Relaxed crystal structures

Eu3S2F4 (I4/mmm), relaxed in r2SCAN:
{"group": "I4/mmm", "cell": {"a": 3.972, "c": 19.5}, "sites": [["Eu", "2a", 0, 0, 0], ["Eu", "4e", 0, 0, 0.3416], ["S", "4e", 0, 0, 0.1941], ["F", "8g", 0, 0.5, 0.0683]]}

EuSF (P4/nmm), relaxed in r2SCAN:
{"group": "P4/nmm", "origin": 2, "cell": {"a": 3.918, "c": 6.909}, "sites": [["Eu", "2c", 0.25, 0.25, 0.222], ["S", "2c", 0.25, 0.25, 0.6408], ["F", "2a", 0.75, 0.25, 0]]}

Eu2C6S (P-3m1), relaxed in r2SCAN:
{"group": "P-3m1", "cell": {"a": 4.317, "c": 7.802}, "sites": [["Eu", "2d", "1/3", "2/3", 0.3026], ["S", "1b", 0, 0, 0.5], ["C", "6g", 0.3332, 0, 0]]}

Eu2C6HS (P3m1), relaxed in r2SCAN:
{"group": "P3m1", "cell": {"a": 4.301, "c": 8.134}, "sites": [["Eu", "1b", "1/3", "2/3", 0.3066], ["Eu", "1c", "2/3", "1/3", 0.6923], ["S", "1a", 0, 0, 0.5327], ["H", "1c", "2/3", "1/3", 0.3247], ["C", "6e", 0.3334, 0, -0.0063]]}

Eu2C6SF (P3m1), relaxed in r2SCAN:
{"group": "P3m1", "cell": {"a": 4.292, "c": 8.484}, "sites": [["Eu", "1b", "1/3", "2/3", 0.3234], ["Eu", "1c", "2/3", "1/3", 0.7136], ["S", "1a", 0, 0, 0.5518], ["F", "1c", "2/3", "1/3", 0.3181], ["C", "6e", 0.3335, 0.0002, 0.0016]]}

Eu2C6HS (R3m), relaxed in r2SCAN:
{"group": "R3m", "cell": {"a": 4.298, "c": 24.513}, "sites": [["Eu", "3a", 0, 0, 0.4376], ["Eu", "3a", 0, 0, 0.9003], ["S", "3a", 0, 0, 0.1796], ["H", "3a", 0, 0, 0.7745], ["C", "18c", 0.3334, 0, -0.0001]]}
